Relaxed surfaces of Ni7Ir3 (C2/m)

Miller indices refer to the conventional cell with roughly a = 13.1 Å, b = 3.6 Å, c = 5.2 Å, beta = 101.9°. A slab's termination, or an adsorbate's site, needn't be the most stable one. Unless it was free, the lattice is the bulk crystal's, which may come from another functional.

A (11-2) slab with O added as an adsorbate (15 Ir, 35 Ni and 1 O atoms, net moment 42 μB), relaxed in r2SCAN with the first 30 atoms held:
51
Lattice="6.755 0 0 2.8849 8.3918 0 0 0 22.7407" pbc="T T F"
Ir 5.319 3.649 5.937
Ni 1.435 0.286 5.973
Ni 5.791 1.112 5.983
Ir 3.372 1.965 5.98
Ni 0.97 2.814 5.986
Ni 2.852 4.5 5.987
Ni 7.27 5.302 5.969
Ni 4.808 6.181 5.959
Ir 9.148 7.006 5.988
Ni 6.743 7.865 5.984
Ni 2.912 0.579 8.021
Ir 0.5 1.397 7.991
Ni 4.844 2.231 8.044
Ni 2.404 3.083 8.037
Ni 6.781 3.919 8.049
Ir 4.339 4.746 8.035
Ni 1.936 5.596 8.041
Ir 6.293 6.465 7.975
Ni 3.845 7.281 8.057
Ni 8.242 8.102 8.053
Ir 4.382 0.856 10.102
Ni 1.939 1.677 10.117
Ni 6.334 2.501 10.117
Ni 3.885 3.366 10.111
Ir 1.473 4.19 10.12
Ni 5.817 5.014 10.13
Ni 3.367 5.879 10.124
Ni 7.763 6.703 10.124
Ir 5.32 7.524 10.139
Ni 2.916 8.386 10.12
Ni 1.464 0.28 12.172
Ni 5.852 1.104 12.174
Ni 1.001 2.786 12.185
Ir 5.34 3.643 12.218
Ni 2.921 4.472 12.174
Ni 7.303 5.306 12.197
Ni 4.858 6.151 12.195
Ni 6.797 7.812 12.212
Ir 3.393 1.937 12.275
Ir 2.448 6.976 12.259
Ir 0.581 1.378 14.229
Ni 6.809 3.875 14.247
Ir 6.34 6.437 14.246
Ni 3.94 7.319 14.236
Ni 2.986 0.517 14.258
Ni 4.933 2.163 14.264
Ni 1.937 5.608 14.334
Ni 8.281 8.118 14.261
Ni 2.42 3.042 14.352
Ir 4.447 4.772 14.369
O 2.892 4.454 15.473

A (11-2) slab with O added as an adsorbate (15 Ir, 35 Ni and 1 O atoms, net moment 41.4 μB), relaxed in r2SCAN with the first 30 atoms held:
51
Lattice="6.755 0 0 2.8849 8.3918 0 0 0 22.7407" pbc="T T F"
Ir 5.319 3.649 5.937
Ni 1.435 0.286 5.973
Ni 5.791 1.112 5.983
Ir 3.372 1.965 5.98
Ni 0.97 2.814 5.986
Ni 2.852 4.5 5.987
Ni 7.27 5.302 5.969
Ni 4.808 6.181 5.959
Ir 9.148 7.006 5.988
Ni 6.743 7.865 5.984
Ni 2.912 0.579 8.021
Ir 0.5 1.397 7.991
Ni 4.844 2.231 8.044
Ni 2.404 3.083 8.037
Ni 6.781 3.919 8.049
Ir 4.339 4.746 8.035
Ni 1.936 5.596 8.041
Ir 6.293 6.465 7.975
Ni 3.845 7.281 8.057
Ni 8.242 8.102 8.053
Ir 4.382 0.856 10.102
Ni 1.939 1.677 10.117
Ni 6.334 2.501 10.117
Ni 3.885 3.366 10.111
Ir 1.473 4.19 10.12
Ni 5.817 5.014 10.13
Ni 3.367 5.879 10.124
Ni 7.763 6.703 10.124
Ir 5.32 7.524 10.139
Ni 2.916 8.386 10.12
Ni 1.462 0.279 12.179
Ni 5.848 1.085 12.198
Ni 1.013 2.791 12.192
Ir 5.365 3.636 12.184
Ni 2.915 4.473 12.2
Ni 7.297 5.313 12.203
Ni 4.866 6.148 12.181
Ni 6.785 7.79 12.232
Ir 3.412 1.921 12.253
Ir 2.447 6.981 12.252
Ir 0.557 1.387 14.237
Ni 6.853 3.842 14.24
Ni 3.979 7.286 14.212
Ni 2.938 0.572 14.255
Ni 4.896 2.223 14.268
Ni 2.453 3.066 14.26
Ir 4.414 4.746 14.277
Ni 2.053 5.531 14.337
Ir 6.298 6.416 14.346
Ni 8.313 8.157 14.358
O 7.856 6.705 15.44

A (11-2) slab with C added as an adsorbate (1 C, 15 Ir and 35 Ni atoms, net moment 41.5 μB), relaxed in r2SCAN with the first 30 atoms held:
51
Lattice="6.755 0 0 2.8849 8.3918 0 0 0 22.7407" pbc="T T F"
Ir 5.319 3.649 5.937
Ni 1.435 0.286 5.973
Ni 5.791 1.112 5.983
Ir 3.372 1.965 5.98
Ni 0.97 2.814 5.986
Ni 2.852 4.5 5.987
Ni 7.27 5.302 5.969
Ni 4.808 6.181 5.959
Ir 9.148 7.006 5.988
Ni 6.743 7.865 5.984
Ni 2.912 0.579 8.021
Ir 0.5 1.397 7.991
Ni 4.844 2.231 8.044
Ni 2.404 3.083 8.037
Ni 6.781 3.919 8.049
Ir 4.339 4.746 8.035
Ni 1.936 5.596 8.041
Ir 6.293 6.465 7.975
Ni 3.845 7.281 8.057
Ni 8.242 8.102 8.053
Ir 4.382 0.856 10.102
Ni 1.939 1.677 10.117
Ni 6.334 2.501 10.117
Ni 3.885 3.366 10.111
Ir 1.473 4.19 10.12
Ni 5.817 5.014 10.13
Ni 3.367 5.879 10.124
Ni 7.763 6.703 10.124
Ir 5.32 7.524 10.139
Ni 2.916 8.386 10.12
Ni 1.46 0.256 12.202
Ni 5.855 1.096 12.18
Ni 1.009 2.777 12.193
Ir 5.361 3.649 12.2
Ni 2.919 4.473 12.182
Ni 7.282 5.3 12.204
Ni 4.857 6.149 12.186
Ni 6.783 7.815 12.201
Ir 3.407 1.922 12.26
Ir 2.448 6.978 12.265
Ir 0.538 1.375 14.244
Ni 6.855 3.864 14.232
Ni 2.96 0.57 14.257
Ni 4.897 2.172 14.285
Ni 2.386 3.057 14.283
Ni 1.94 5.522 14.252
Ir 6.412 6.472 14.306
Ni 8.265 8.119 14.28
Ir 4.308 4.635 14.35
Ni 3.868 7.302 14.356
C 4.886 6.111 15.351

A (11-2) slab with C added as an adsorbate (1 C, 15 Ir and 35 Ni atoms, net moment 41.2 μB), relaxed in r2SCAN with the first 30 atoms held:
51
Lattice="6.755 0 0 2.8849 8.3918 0 0 0 22.7407" pbc="T T F"
Ir 5.319 3.649 5.937
Ni 1.435 0.286 5.973
Ni 5.791 1.112 5.983
Ir 3.372 1.965 5.98
Ni 0.97 2.814 5.986
Ni 2.852 4.5 5.987
Ni 7.27 5.302 5.969
Ni 4.808 6.181 5.959
Ir 9.148 7.006 5.988
Ni 6.743 7.865 5.984
Ni 2.912 0.579 8.021
Ir 0.5 1.397 7.991
Ni 4.844 2.231 8.044
Ni 2.404 3.083 8.037
Ni 6.781 3.919 8.049
Ir 4.339 4.746 8.035
Ni 1.936 5.596 8.041
Ir 6.293 6.465 7.975
Ni 3.845 7.281 8.057
Ni 8.242 8.102 8.053
Ir 4.382 0.856 10.102
Ni 1.939 1.677 10.117
Ni 6.334 2.501 10.117
Ni 3.885 3.366 10.111
Ir 1.473 4.19 10.12
Ni 5.817 5.014 10.13
Ni 3.367 5.879 10.124
Ni 7.763 6.703 10.124
Ir 5.32 7.524 10.139
Ni 2.916 8.386 10.12
Ni 1.445 0.271 12.173
Ni 5.871 1.103 12.154
Ni 1.001 2.788 12.179
Ir 5.363 3.613 12.213
Ni 2.923 4.46 12.188
Ni 7.296 5.302 12.192
Ni 4.858 6.142 12.189
Ir 2.447 6.995 12.248
Ni 6.793 7.813 12.226
Ir 3.395 1.907 12.282
Ni 6.88 3.931 14.234
Ni 1.987 5.559 14.249
Ni 3.947 7.239 14.243
Ni 2.953 0.485 14.275
Ir 0.641 1.404 14.302
Ni 2.448 3.134 14.286
Ir 4.385 4.745 14.292
Ir 6.331 6.409 14.251
Ni 8.229 8.04 14.338
Ni 4.845 2.234 14.356
C 5.892 1.08 15.29

A (11-2) slab with O2H added as an adsorbate (1 H, 15 Ir, 35 Ni and 2 O atoms, net moment 42.6 μB), relaxed in r2SCAN with the first 30 atoms held:
53
Lattice="6.755 0 0 2.8849 8.3918 0 0 0 22.7407" pbc="T T F"
Ir 5.319 3.649 5.937
Ni 1.435 0.286 5.973
Ni 5.791 1.112 5.983
Ir 3.372 1.965 5.98
Ni 0.97 2.814 5.986
Ni 2.852 4.5 5.987
Ni 7.27 5.302 5.969
Ni 4.808 6.181 5.959
Ir 9.148 7.006 5.988
Ni 6.743 7.865 5.984
Ni 2.912 0.579 8.021
Ir 0.5 1.397 7.991
Ni 4.844 2.231 8.044
Ni 2.404 3.083 8.037
Ni 6.781 3.919 8.049
Ir 4.339 4.746 8.035
Ni 1.936 5.596 8.041
Ir 6.293 6.465 7.975
Ni 3.845 7.281 8.057
Ni 8.242 8.102 8.053
Ir 4.382 0.856 10.102
Ni 1.939 1.677 10.117
Ni 6.334 2.501 10.117
Ni 3.885 3.366 10.111
Ir 1.473 4.19 10.12
Ni 5.817 5.014 10.13
Ni 3.367 5.879 10.124
Ni 7.763 6.703 10.124
Ir 5.32 7.524 10.139
Ni 2.916 8.386 10.12
Ni 1.471 0.277 12.206
Ni 5.855 1.096 12.185
Ni 1.009 2.783 12.182
Ir 5.357 3.624 12.216
Ni 2.924 4.47 12.18
Ni 7.299 5.303 12.2
Ni 4.855 6.153 12.189
Ni 6.786 7.812 12.228
Ir 3.41 1.91 12.278
Ir 2.437 6.996 12.26
Ir 0.585 1.408 14.229
Ni 2.407 3.133 14.235
Ir 6.31 6.381 14.239
Ni 4.928 2.284 14.341
Ni 6.859 3.9 14.258
Ir 4.363 4.744 14.291
Ni 1.966 5.568 14.253
Ni 3.891 7.259 14.251
Ni 8.281 8.065 14.308
Ni 2.884 0.498 14.353
O 4.399 0.843 15.511
O 4.304 0.863 17.013
H 5.23 0.677 17.229

A (11-2) slab with Cl added as an adsorbate (1 Cl, 15 Ir and 35 Ni atoms, net moment 42.5 μB), relaxed in r2SCAN with the first 30 atoms held:
51
Lattice="6.755 0 0 2.8849 8.3918 0 0 0 22.7407" pbc="T T F"
Ir 5.319 3.649 5.937
Ni 1.435 0.286 5.973
Ni 5.791 1.112 5.983
Ir 3.372 1.965 5.98
Ni 0.97 2.814 5.986
Ni 2.852 4.5 5.987
Ni 7.27 5.302 5.969
Ni 4.808 6.181 5.959
Ir 9.148 7.006 5.988
Ni 6.743 7.865 5.984
Ni 2.912 0.579 8.021
Ir 0.5 1.397 7.991
Ni 4.844 2.231 8.044
Ni 2.404 3.083 8.037
Ni 6.781 3.919 8.049
Ir 4.339 4.746 8.035
Ni 1.936 5.596 8.041
Ir 6.293 6.465 7.975
Ni 3.845 7.281 8.057
Ni 8.242 8.102 8.053
Ir 4.382 0.856 10.102
Ni 1.939 1.677 10.117
Ni 6.334 2.501 10.117
Ni 3.885 3.366 10.111
Ir 1.473 4.19 10.12
Ni 5.817 5.014 10.13
Ni 3.367 5.879 10.124
Ni 7.763 6.703 10.124
Ir 5.32 7.524 10.139
Ni 2.916 8.386 10.12
Ni 1.457 0.277 12.18
Ni 5.848 1.1 12.177
Ni 1.011 2.783 12.191
Ir 5.376 3.634 12.231
Ni 2.921 4.464 12.19
Ni 7.299 5.294 12.205
Ni 4.848 6.146 12.182
Ni 6.789 7.816 12.205
Ir 3.399 1.938 12.28
Ir 2.433 6.971 12.268
Ir 0.527 1.338 14.226
Ir 6.301 6.458 14.226
Ni 2.95 0.526 14.251
Ni 4.878 2.187 14.288
Ni 2.451 3.043 14.32
Ni 6.812 3.867 14.306
Ir 4.397 4.757 14.294
Ni 1.981 5.616 14.316
Ni 3.897 7.271 14.267
Ni 8.244 8.106 14.274
Cl 1.507 4.181 16.082

A (11-2) slab with Cl added as an adsorbate (1 Cl, 15 Ir and 35 Ni atoms, net moment 42.9 μB), relaxed in r2SCAN with the first 30 atoms held:
51
Lattice="6.755 0 0 2.8849 8.3918 0 0 0 22.7407" pbc="T T F"
Ir 5.319 3.649 5.937
Ni 1.435 0.286 5.973
Ni 5.791 1.112 5.983
Ir 3.372 1.965 5.98
Ni 0.97 2.814 5.986
Ni 2.852 4.5 5.987
Ni 7.27 5.302 5.969
Ni 4.808 6.181 5.959
Ir 9.148 7.006 5.988
Ni 6.743 7.865 5.984
Ni 2.912 0.579 8.021
Ir 0.5 1.397 7.991
Ni 4.844 2.231 8.044
Ni 2.404 3.083 8.037
Ni 6.781 3.919 8.049
Ir 4.339 4.746 8.035
Ni 1.936 5.596 8.041
Ir 6.293 6.465 7.975
Ni 3.845 7.281 8.057
Ni 8.242 8.102 8.053
Ir 4.382 0.856 10.102
Ni 1.939 1.677 10.117
Ni 6.334 2.501 10.117
Ni 3.885 3.366 10.111
Ir 1.473 4.19 10.12
Ni 5.817 5.014 10.13
Ni 3.367 5.879 10.124
Ni 7.763 6.703 10.124
Ir 5.32 7.524 10.139
Ni 2.916 8.386 10.12
Ni 1.464 0.271 12.181
Ni 5.851 1.105 12.176
Ni 1.02 2.788 12.205
Ir 5.351 3.645 12.21
Ni 2.926 4.467 12.195
Ni 7.313 5.297 12.209
Ni 4.853 6.141 12.199
Ni 6.791 7.808 12.208
Ir 3.401 1.926 12.273
Ir 2.441 6.981 12.252
Ir 0.551 1.347 14.233
Ni 6.824 3.856 14.245
Ir 6.328 6.426 14.228
Ni 3.919 7.278 14.235
Ni 2.968 0.504 14.252
Ni 4.913 2.169 14.265
Ni 2.41 3.042 14.331
Ni 1.953 5.576 14.303
Ni 8.256 8.101 14.271
Ir 4.428 4.734 14.362
Cl 2.798 4.418 16.157

A (11-2) slab with Cl added as an adsorbate (1 Cl, 15 Ir and 35 Ni atoms, net moment 42.9 μB), relaxed in r2SCAN with the first 30 atoms held:
51
Lattice="6.755 0 0 2.8849 8.3918 0 0 0 22.7407" pbc="T T F"
Ir 5.319 3.649 5.937
Ni 1.435 0.286 5.973
Ni 5.791 1.112 5.983
Ir 3.372 1.965 5.98
Ni 0.97 2.814 5.986
Ni 2.852 4.5 5.987
Ni 7.27 5.302 5.969
Ni 4.808 6.181 5.959
Ir 9.148 7.006 5.988
Ni 6.743 7.865 5.984
Ni 2.912 0.579 8.021
Ir 0.5 1.397 7.991
Ni 4.844 2.231 8.044
Ni 2.404 3.083 8.037
Ni 6.781 3.919 8.049
Ir 4.339 4.746 8.035
Ni 1.936 5.596 8.041
Ir 6.293 6.465 7.975
Ni 3.845 7.281 8.057
Ni 8.242 8.102 8.053
Ir 4.382 0.856 10.102
Ni 1.939 1.677 10.117
Ni 6.334 2.501 10.117
Ni 3.885 3.366 10.111
Ir 1.473 4.19 10.12
Ni 5.817 5.014 10.13
Ni 3.367 5.879 10.124
Ni 7.763 6.703 10.124
Ir 5.32 7.524 10.139
Ni 2.916 8.386 10.12
Ni 1.475 0.272 12.207
Ni 5.858 1.113 12.198
Ir 3.403 1.927 12.242
Ni 1.02 2.796 12.212
Ir 5.359 3.627 12.215
Ni 2.909 4.456 12.208
Ni 7.297 5.305 12.191
Ni 4.857 6.14 12.186
Ir 2.444 6.986 12.237
Ni 6.777 7.814 12.224
Ir 0.519 1.375 14.223
Ni 2.952 0.51 14.313
Ni 4.898 2.214 14.335
Ni 2.435 3.084 14.337
Ni 6.851 3.901 14.259
Ir 4.392 4.78 14.284
Ni 1.983 5.578 14.252
Ir 6.342 6.414 14.25
Ni 3.909 7.281 14.254
Ni 8.286 8.059 14.258
Cl 3.459 1.881 16.106

A (110) slab (9 Ir and 21 Ni atoms, net moment 24.9 μB), relaxed in r2SCAN:
30
Lattice="5.1208 0 0 -1.2414 6.6399 0 0 0 24.1008" pbc="T T F"
Ni 1.302 0.734 7.346
Ni 3.83 0.743 7.363
Ir 3.795 3.264 7.914
Ni 1.303 3.214 7.993
Ir 1.32 5.597 8.439
Ni 3.883 5.656 8.558
Ir 0.007 1.522 9.272
Ni 2.548 1.498 9.304
Ni 0.016 3.967 9.976
Ni 2.599 3.975 9.981
Ni 0.069 6.353 10.588
Ni 2.582 6.359 10.613
Ni 1.315 2.217 11.381
Ir 3.829 2.225 11.412
Ir 1.319 4.662 12.05
Ni 3.879 4.662 12.05
Ir 0.05 0.46 12.688
Ni 2.564 0.468 12.72
Ni 0.056 2.966 13.488
Ni 2.569 2.972 13.513
Ni 0.039 5.35 14.119
Ni 2.622 5.358 14.124
Ni 1.331 1.186 14.797
Ir 3.872 1.163 14.829
Ni 3.876 3.668 15.542
Ir 1.318 3.727 15.662
Ni 1.335 6.111 16.108
Ir 3.964 6.06 16.187
Ni 0.05 1.942 16.738
Ni 2.578 1.951 16.755

A (310) slab (12 Ir and 28 Ni atoms, net moment 34.2 μB), relaxed in r2SCAN with the first 16 atoms held:
40
Lattice="5.1208 0 0 -1.2414 8.3875 0 0 0 24.7949" pbc="T T F"
Ni 0.027 3.906 10.484
Ni 2.592 3.919 10.495
Ni 1.316 1.753 11.031
Ir 3.829 1.751 11.029
Ni 1.322 7.977 11.569
Ir 3.929 7.979 11.57
Ni 0.046 5.811 12.104
Ni 2.611 5.824 12.115
Ir 1.319 3.691 12.68
Ni 3.879 3.691 12.68
Ni 0.027 1.558 13.244
Ni 2.592 1.571 13.255
Ni 0.075 7.792 13.79
Ir 2.588 7.79 13.789
Ni 1.322 5.629 14.328
Ir 3.929 5.631 14.33
Ni 3.862 8.284 7.343
Ir 1.289 8.368 7.293
Ni 0.012 6.238 7.785
Ni 2.567 6.26 7.771
Ni 1.313 4.102 8.319
Ir 3.841 4.114 8.304
Ir 0.021 1.966 8.725
Ni 2.54 1.961 8.791
Ni 0.028 8.172 9.383
Ni 2.602 8.177 9.392
Ir 1.311 6.031 9.921
Ni 3.871 6.03 9.951
Ni 0.051 3.459 14.861
Ni 2.605 3.477 14.869
Ni 3.886 1.318 15.438
Ir 1.325 1.288 15.454
Ni 1.357 7.58 16.048
Ni 3.918 7.577 16.013
Ir 2.603 5.443 16.513
Ni 0.094 5.467 16.508
Ni 1.311 3.335 17.028
Ir 3.924 3.338 17.047
Ni 0.039 1.258 17.513
Ni 2.629 1.294 17.495

A (201) slab (9 Ir and 21 Ni atoms, net moment 24.9 μB), relaxed in r2SCAN with the first 10 atoms held:
30
Lattice="3.6237 0 0 1.8118 9.0157 0 0 0 23.4327" pbc="T T F"
Ni 1.812 1.819 10.822
Ni 3.624 3.62 10.788
Ni 1.812 5.44 10.794
Ni 3.624 7.227 10.805
Ni 1.812 9.014 10.815
Ir 1.812 0.018 12.619
Ni 3.624 1.796 12.644
Ir 1.812 3.594 12.6
Ir 3.624 5.458 12.638
Ni 1.812 7.256 12.594
Ni 1.812 1.885 7.265
Ni 3.624 3.642 7.293
Ni 1.812 5.425 7.29
Ni 3.624 7.197 7.292
Ni 1.812 8.974 7.253
Ir 3.624 9.003 8.935
Ir 3.624 1.844 8.963
Ni 1.812 3.656 9.002
Ir 3.624 5.419 8.961
Ni 1.812 7.199 9.011
Ni 3.624 0.02 14.448
Ni 1.812 1.827 14.428
Ni 3.623 7.233 14.448
Ni 3.624 3.603 14.46
Ni 1.811 5.424 14.453
Ni 3.624 1.841 16.133
Ir 1.812 0.056 16.245
Ir 1.812 3.621 16.236
Ni 3.623 5.395 16.154
Ir 1.812 7.205 16.23

A (111) slab (12 Ir and 28 Ni atoms, net moment 33.8 μB), relaxed in r2SCAN with the first 16 atoms held:
40
Lattice="6.2732 0 0 0.0333 6.7549 0 0 0 25.2306" pbc="T T F"
Ni 0.022 3.418 10.54
Ni 4.208 1.945 10.819
Ir 2.128 0.476 11.104
Ni 0.038 5.779 11.364
Ir 4.21 4.351 11.647
Ni 2.109 2.922 11.931
Ir 6.259 1.471 12.191
Ni 4.179 0.002 12.476
Ni 2.125 5.283 12.755
Ni 0.027 3.87 13.046
Ni 4.202 2.457 13.337
Ni 2.115 0.983 13.616
Ir 0.068 6.269 13.901
Ni 4.218 4.818 14.161
Ir 2.117 3.389 14.445
Ni 0.016 1.961 14.728
Ni 6.245 0.48 7.361
Ni 4.184 5.803 7.648
Ni 2.155 4.409 7.867
Ni 6.229 2.878 8.15
Ir 4.214 1.428 8.339
Ni 2.118 6.714 8.61
Ir 0.044 5.252 8.759
Ni 4.201 3.854 9.134
Ir 2.09 2.408 9.299
Ni 0.016 0.948 9.688
Ni 4.233 6.252 9.975
Ni 2.128 4.816 10.262
Ir 4.173 0.5 15.025
Ni 2.121 5.809 15.249
Ni 6.285 4.34 15.525
Ni 4.187 2.94 15.856
Ni 2.091 1.542 16.203
Ni 0.036 0.074 16.441
Ir 4.268 5.323 16.794
Ni 2.16 3.901 16.912
Ir 6.26 2.497 17.188
Ni 4.208 1.057 17.419
Ir 2.141 6.292 17.677
Ni 0.115 4.844 17.858

A (20-1) slab (18 Ir and 42 Ni atoms, net moment 50.3 μB), relaxed in r2SCAN:
60
Lattice="7.2473 0 0 1.8118 7.4737 0 0 0 27.4506" pbc="T T F"
Ni 1.81 7.468 7.391
Ni 3.584 5.68 7.739
Ni 7.285 5.685 7.742
Ni 1.806 3.946 8.131
Ni 5.444 3.971 8.151
Ir 7.246 2.217 8.396
Ir 3.624 2.204 8.469
Ni 1.84 0.406 8.924
Ni 5.407 0.408 8.924
Ir 5.433 6.176 9.245
Ir 1.814 6.117 9.359
Ni 3.632 4.376 9.838
Ni 7.237 4.397 9.855
Ir 1.798 2.593 10.221
Ir 5.449 2.588 10.225
Ni 3.622 0.833 10.663
Ni 7.25 0.845 10.668
Ni 3.633 6.535 11.09
Ni 7.236 6.548 11.089
Ni 5.438 4.83 11.523
Ni 1.81 4.797 11.566
Ni 3.62 3.07 11.987
Ni 7.251 3.072 11.993
Ni 1.81 1.31 12.403
Ni 5.438 1.315 12.403
Ir 1.808 7.013 12.808
Ir 5.439 7.022 12.819
Ni 3.624 5.231 13.274
Ni 7.247 5.234 13.272
Ir 1.814 3.477 13.744
Ir 5.433 3.496 13.707
Ni 3.624 1.743 14.177
Ni 7.247 1.739 14.179
Ir 3.62 7.425 14.632
Ir 7.251 7.434 14.643
Ni 1.81 5.658 15.048
Ni 5.438 5.664 15.048
Ni 3.627 3.903 15.464
Ni 7.243 3.901 15.458
Ni 1.809 2.143 15.928
Ni 5.437 2.176 15.884
Ni 3.614 0.438 16.361
Ni 7.258 0.425 16.361
Ni 3.626 6.14 16.787
Ni 7.244 6.128 16.783
Ir 1.798 4.385 17.225
Ir 5.45 4.38 17.229
Ni 3.615 2.597 17.613
Ni 7.257 2.576 17.596
Ir 5.433 0.856 18.092
Ir 1.815 0.797 18.206
Ni 1.84 6.565 18.526
Ni 5.408 6.567 18.526
Ir 3.623 4.769 18.981
Ir 7.249 4.756 19.054
Ni 1.803 3.002 19.299
Ni 5.441 3.027 19.319
Ni 3.663 1.293 19.711
Ni 7.21 1.288 19.708
Ni 7.249 6.979 20.06

A (30-1) slab (18 Ir and 42 Ni atoms, net moment 50.8 μB), relaxed in r2SCAN:
60
Lattice="3.6237 0 0 0 18.1413 0 0 0 23.3959" pbc="T T F"
Ir 0 1.76 7.177
Ir 0 5.397 7.15
Ir 0 16.358 7.228
Ni 1.812 3.521 7.253
Ni 1.812 7.225 7.271
Ni 0 9.082 7.286
Ni 1.812 10.913 7.318
Ni 0 12.74 7.272
Ni 1.812 14.633 7.322
Ni 1.812 18.117 7.302
Ir 1.812 9.068 8.929
Ir 1.812 12.771 8.934
Ni 1.812 1.743 8.956
Ni 0 3.555 8.964
Ir 1.812 5.383 8.96
Ni 0 7.235 8.984
Ni 0 10.892 8.988
Ni 0 14.578 9.013
Ni 1.812 16.375 9.032
Ni 0 18.137 9.012
Ir 0 1.819 10.777
Ni 1.812 3.622 10.766
Ni 0 5.44 10.772
Ni 1.812 7.243 10.767
Ni 0 9.041 10.75
Ni 1.812 10.866 10.804
Ir 0 12.695 10.837
Ir 0 16.335 10.85
Ni 1.812 18.122 10.805
Ni 1.812 14.536 10.857
Ir 1.812 5.424 12.546
Ni 0 7.223 12.539
Ir 1.812 1.799 12.619
Ni 0 3.637 12.591
Ir 1.812 9.063 12.559
Ni 0 10.892 12.592
Ni 1.812 12.718 12.645
Ni 0 14.515 12.629
Ni 1.812 16.319 12.624
Ni 0 18.137 12.63
Ni 1.812 0.062 14.432
Ni 0 1.874 14.44
Ni 1.812 3.621 14.383
Ni 0 5.384 14.364
Ni 1.812 7.181 14.383
Ni 1.812 10.867 14.408
Ni 1.812 14.523 14.412
Ir 0 16.375 14.436
Ir 0 8.987 14.462
Ir 0 12.691 14.467
Ni 0 0.096 16.143
Ni 0 3.642 16.094
Ni 0 7.125 16.074
Ni 1.812 9.018 16.124
Ni 0 10.846 16.078
Ni 1.812 12.677 16.11
Ni 0 14.534 16.125
Ir 1.812 1.858 16.219
Ir 1.812 5.4 16.168
Ir 1.812 16.362 16.246

A (113) slab (21 Ir and 49 Ni atoms, net moment 59.2 μB), relaxed in r2SCAN with the first 30 atoms held:
70
Lattice="6.755 0 0 -1.9748 11.8533 0 0 0 23.9845" pbc="T T F"
Ni 4.842 0.792 10.135
Ni 5.779 3.158 10.133
Ni -0.009 5.538 10.121
Ni 0.963 7.9 10.149
Ni 1.93 10.28 10.137
Ir 1.471 3.576 10.848
Ir 0.486 1.171 10.903
Ni 2.446 5.935 10.886
Ir 3.369 8.3 10.875
Ni 4.291 10.665 10.865
Ni 2.933 1.588 11.617
Ni 3.87 3.954 11.615
Ni 4.807 6.32 11.613
Ni -0.981 8.699 11.601
Ni -0.009 11.062 11.63
Ni 5.294 1.973 12.345
Ir 0.499 6.737 12.328
Ir -0.486 4.332 12.383
Ni 1.475 9.096 12.366
Ir 2.397 11.461 12.356
Ni 0.022 0.008 13.082
Ni 0.994 2.37 13.11
Ni 1.961 4.749 13.098
Ni 2.898 7.115 13.096
Ni 3.836 9.481 13.094
Ni 2.477 0.404 13.846
Ir 3.4 2.769 13.836
Ni 4.322 5.134 13.826
Ir -0.473 9.899 13.808
Ir 5.298 7.493 13.864
Ni 3.039 1.55 7.314
Ni 3.944 3.888 7.326
Ni 4.923 6.28 7.329
Ni -0.971 8.625 7.314
Ni 0.11 11.051 7.265
Ir 1.459 9.078 7.926
Ir 5.365 1.967 7.973
Ni -0.473 4.326 7.963
Ir 0.506 6.699 7.968
Ni 2.443 11.45 7.953
Ni 0.982 2.403 8.611
Ni 1.912 4.755 8.647
Ni 2.904 7.119 8.635
Ni 4.754 11.841 8.647
Ni 3.817 9.498 8.668
Ir 2.409 0.426 9.354
Ni 3.405 2.778 9.395
Ir 4.308 5.145 9.374
Ni 5.276 7.503 9.402
Ir -0.538 9.884 9.39
Ni 4.871 0.777 14.529
Ni 5.843 3.148 14.539
Ni 1.024 7.895 14.544
Ni 1.953 10.271 14.54
Ni 0.056 5.527 14.565
Ni 1.514 3.566 15.333
Ni 3.388 8.277 15.327
Ir 0.558 1.182 15.393
Ir 2.458 5.921 15.425
Ir 4.342 10.645 15.418
Ni 2.95 1.568 15.987
Ni 3.927 3.955 15.998
Ni 4.876 6.276 15.997
Ni -0.906 8.692 16.033
Ni 0.067 11.054 16.005
Ni 0.488 6.749 16.64
Ni 2.357 11.486 16.638
Ir 5.324 1.966 16.714
Ir -0.443 4.362 16.681
Ir 1.484 9.091 16.676

A (711) slab (21 Ir and 49 Ni atoms, net moment 59.9 μB), relaxed in r2SCAN with the first 30 atoms held:
70
Lattice="6.2732 0 0 0.0396 12.7808 0 0 0 23.976" pbc="T T F"
Ir 2.113 3.818 10.145
Ir 2.157 8.909 10.148
Ni 2.164 11.447 10.117
Ir 2.161 1.219 10.151
Ni 2.149 6.37 10.179
Ni 4.241 2.514 10.9
Ni 4.235 5.083 10.902
Ni 4.247 7.628 10.887
Ni 4.258 10.172 10.872
Ni 4.252 12.741 10.874
Ir 0.019 1.256 11.623
Ir 0.063 6.347 11.626
Ni 0.071 8.885 11.595
Ir 0.107 11.438 11.629
Ni 0.056 3.808 11.657
Ni 2.142 2.521 12.381
Ni 2.153 5.066 12.366
Ni 2.165 7.61 12.35
Ni 2.159 10.179 12.352
Ni 2.188 12.733 12.379
Ni 4.236 1.246 13.136
Ir 4.243 3.785 13.105
Ni 4.251 6.323 13.074
Ir 4.287 8.876 13.108
Ir 4.239 11.475 13.102
Ni 0.06 2.504 13.844
Ni 0.071 5.048 13.829
Ni 0.066 7.617 13.831
Ni 0.094 10.171 13.857
Ni 0.089 12.74 13.859
Ir 0.024 1.253 7.309
Ni 0.112 3.781 7.333
Ir 0.04 6.343 7.283
Ir 0.05 8.935 7.296
Ni 0.114 11.472 7.361
Ni 2.105 2.503 7.954
Ni 2.091 5.102 7.975
Ni 2.088 7.618 7.994
Ni 2.117 10.201 7.984
Ni 2.118 12.726 7.981
Ni 4.197 1.22 8.625
Ir 4.232 3.785 8.597
Ir 4.173 6.373 8.587
Ir 4.225 11.467 8.563
Ni 4.219 8.928 8.669
Ni 6.269 2.528 9.431
Ni 6.294 7.641 9.439
Ni 0.037 10.196 9.44
Ni 0.051 12.718 9.42
Ni 0.033 5.07 9.453
Ir 2.177 1.217 14.597
Ni 2.169 3.761 14.58
Ir 2.222 6.325 14.602
Ir 2.178 8.909 14.604
Ni 2.186 11.47 14.615
Ni 4.269 2.49 15.334
Ni 4.252 5.055 15.318
Ni 4.297 7.606 15.342
Ni 4.289 12.745 15.336
Ni 4.268 10.184 15.365
Ni 0.021 1.208 16.001
Ir 0.045 3.768 16.02
Ir 0.037 6.331 16.027
Ni 6.296 8.914 16.04
Ir 0.052 11.448 16.007
Ni 2.045 2.5 16.644
Ni 2.121 5.005 16.671
Ni 2.022 7.648 16.707
Ni 2.054 10.188 16.666
Ni 2.073 12.71 16.665
